Relaxed surfaces of Cu2HgSiSe4 (Pmn21)

Miller indices refer to the conventional cell with roughly a = 8.1 Å, b = 6.9 Å, c = 6.7 Å. A slab's termination, or an adsorbate's site, needn't be the most stable one. Unless it was free, the lattice is the bulk crystal's, which may come from another functional.

A (010) slab (8 Cu, 4 Hg, 16 Se and 4 Si atoms), relaxed in r2SCAN:
32
Lattice="6.5886 0 0 0 8.035 0 0 0 25.615" pbc="T T F"
Se 0.926 2.21 7.032
Se 0.926 5.825 7.032
Se 4.412 4.018 7.718
Cu 3.102 2.091 7.878
Cu 3.102 5.944 7.878
Si 0.112 4.018 8.168
Hg 0.155 0 8.33
Se 4.014 0 8.472
Hg 3.286 4.018 10.239
Se 0.609 4.018 10.428
Si 3.359 0 10.676
Se 1.061 0 10.853
Cu 0.008 2.018 11.625
Cu 0.008 6.017 11.625
Se 4.19 1.867 11.726
Se 4.19 6.168 11.726
Se 0.896 2.151 13.889
Se 0.896 5.884 13.889
Cu 3.302 1.999 13.99
Cu 3.302 6.036 13.99
Se 4.355 4.018 14.762
Si 0.065 4.018 14.939
Se 3.904 0 15.187
Hg 6.581 0 15.376
Se 0.72 4.018 17.143
Hg 3.449 4.018 17.285
Si 3.406 0 17.447
Cu 6.396 1.927 17.737
Cu 6.396 6.108 17.737
Se 1.118 0 17.897
Se 4.22 1.808 18.583
Se 4.22 6.227 18.583

A (110) slab (8 Cu, 4 Hg, 16 Se and 4 Si atoms), relaxed in r2SCAN:
32
Lattice="6.5886 0 0 0 10.5324 0 0 0 23.484" pbc="T T F"
Se 3.9 7.757 7.08
Se 1.016 5.009 7.551
Hg 6.357 7.282 7.72
Cu 3.187 5.765 8.1
Se 4.123 0.736 8.226
Si 3.392 9.219 8.789
Se 1.066 9.356 8.758
Cu 6.3 0.758 9.008
Se 4.439 4.187 9.296
Si 0.133 4.431 9.585
Cu 3.461 2.11 10.06
Se 1.019 2.374 10.063
Cu 0.023 8.315 10.665
Se 4.212 8.507 10.833
Hg 3.336 5.955 11.014
Se 0.664 6.01 11.184
Se 3.958 1.458 12.3
Hg 0.041 1.512 12.47
Se 0.918 9.493 12.651
Cu 3.318 9.685 12.819
Se 4.314 5.094 13.421
Cu 0.167 5.358 13.424
Si 3.427 3.037 13.9
Se 1.145 3.28 14.188
Cu 3.005 6.71 14.476
Se 4.36 8.644 14.726
Si 0.097 8.781 14.695
Se 0.829 6.731 15.258
Cu 6.481 1.702 15.384
Hg 3.063 0.185 15.764
Se 4.31 2.459 15.933
Se 0.606 10.243 16.404

A (230) slab (24 Cu, 12 Hg, 48 Se and 12 Si atoms), relaxed in r2SCAN:
96
Lattice="6.5886 0 0 0 27.6863 0 0 0 26.0961" pbc="T T F"
Se 4.249 0.9 6.99
Se 0.966 5.408 7.199
Se 3.862 8.119 7.263
Se 1.148 26.537 7.287
Cu 6.415 0.694 7.78
Hg 6.335 7.612 7.839
Cu 3.16 5.961 7.92
Si 3.148 27.023 8.148
Se 0.408 22.806 8.619
Se 4.383 4.167 8.808
Cu 0.153 25.131 8.949
Cu 3.449 1.817 9.023
Se 1.003 2.301 9.04
Se 4.119 11.398 9.024
Se 4.328 25.276 8.975
Si 0.09 4.407 9.059
Si 3.373 9.273 9.193
Se 1.048 9.452 9.23
Se 1.008 15.91 9.199
Se 3.946 18.645 9.265
Hg 2.741 22.96 9.465
Cu 6.298 11.339 9.803
Cu 3.196 16.496 9.879
Hg 6.432 18.146 9.889
Se 4.438 14.698 10.731
Hg 3.3 5.603 10.847
Cu 3.362 26.502 10.775
Cu 0.016 8.003 10.869
Cu 0.118 22.203 10.87
Se 0.61 5.624 10.958
Cu 3.47 12.496 11.041
Se 0.933 26.2 11.034
Se 4.192 8.175 11.053
Se 1.025 12.774 11.09
Si 0.136 14.894 11.056
Si 3.382 19.681 11.227
Hg 0.124 1.046 11.266
Se 4.025 1.104 11.259
Se 4.284 21.8 11.261
Se 1.095 19.935 11.353
Se 4.36 25.215 12.721
Hg 3.354 16.066 12.796
Cu 0.042 18.437 12.939
Cu 0.033 4.468 12.992
Se 0.928 8.903 12.995
Se 0.675 16.092 12.962
Se 0.904 23.136 12.964
Si 0.073 25.273 12.953
Si 3.367 2.265 13.143
Se 4.199 4.402 13.132
Se 3.97 11.446 13.134
Se 4.223 18.635 13.101
Cu 3.328 23.07 13.104
Cu 3.336 9.101 13.157
Hg 0.06 11.472 13.3
Se 1.065 2.324 13.375
Se 4.389 7.603 14.743
Se 0.989 5.738 14.835
Se 0.731 26.434 14.837
Hg 3.418 26.492 14.83
Si 0.088 7.857 14.869
Si 3.43 12.644 15.04
Se 4.319 14.764 15.006
Se 0.898 19.363 15.044
Se 4.227 1.338 15.062
Cu 0.176 15.042 15.055
Se 3.904 21.914 15.139
Cu 3.412 5.335 15.226
Cu 3.31 19.535 15.227
Hg 0.006 21.935 15.249
Cu 0.067 1.036 15.321
Se 1.144 12.84 15.365
Hg 3.137 9.392 16.207
Cu 6.49 11.042 16.217
Cu 3.003 16.199 16.293
Hg 6.036 4.578 16.631
Se 0.652 8.894 16.831
Se 4.303 11.628 16.897
Se 4.342 18.086 16.866
Si 0.079 18.265 16.903
Si 3.385 23.131 17.037
Se 1.034 2.263 17.121
Cu 3.447 2.407 17.147
Se 0.824 16.14 17.072
Se 4.297 25.237 17.056
Cu 0.154 25.721 17.073
Se 1.089 23.371 17.288
Se 3.703 4.732 17.477
Si 6.442 0.515 17.948
Cu 6.454 21.577 18.176
Hg 3.04 19.926 18.258
Cu 3.121 26.844 18.316
Se 4.442 1.001 18.809
Se 0.568 19.419 18.833
Se 4.26 22.131 18.897
Se 0.955 26.638 19.106
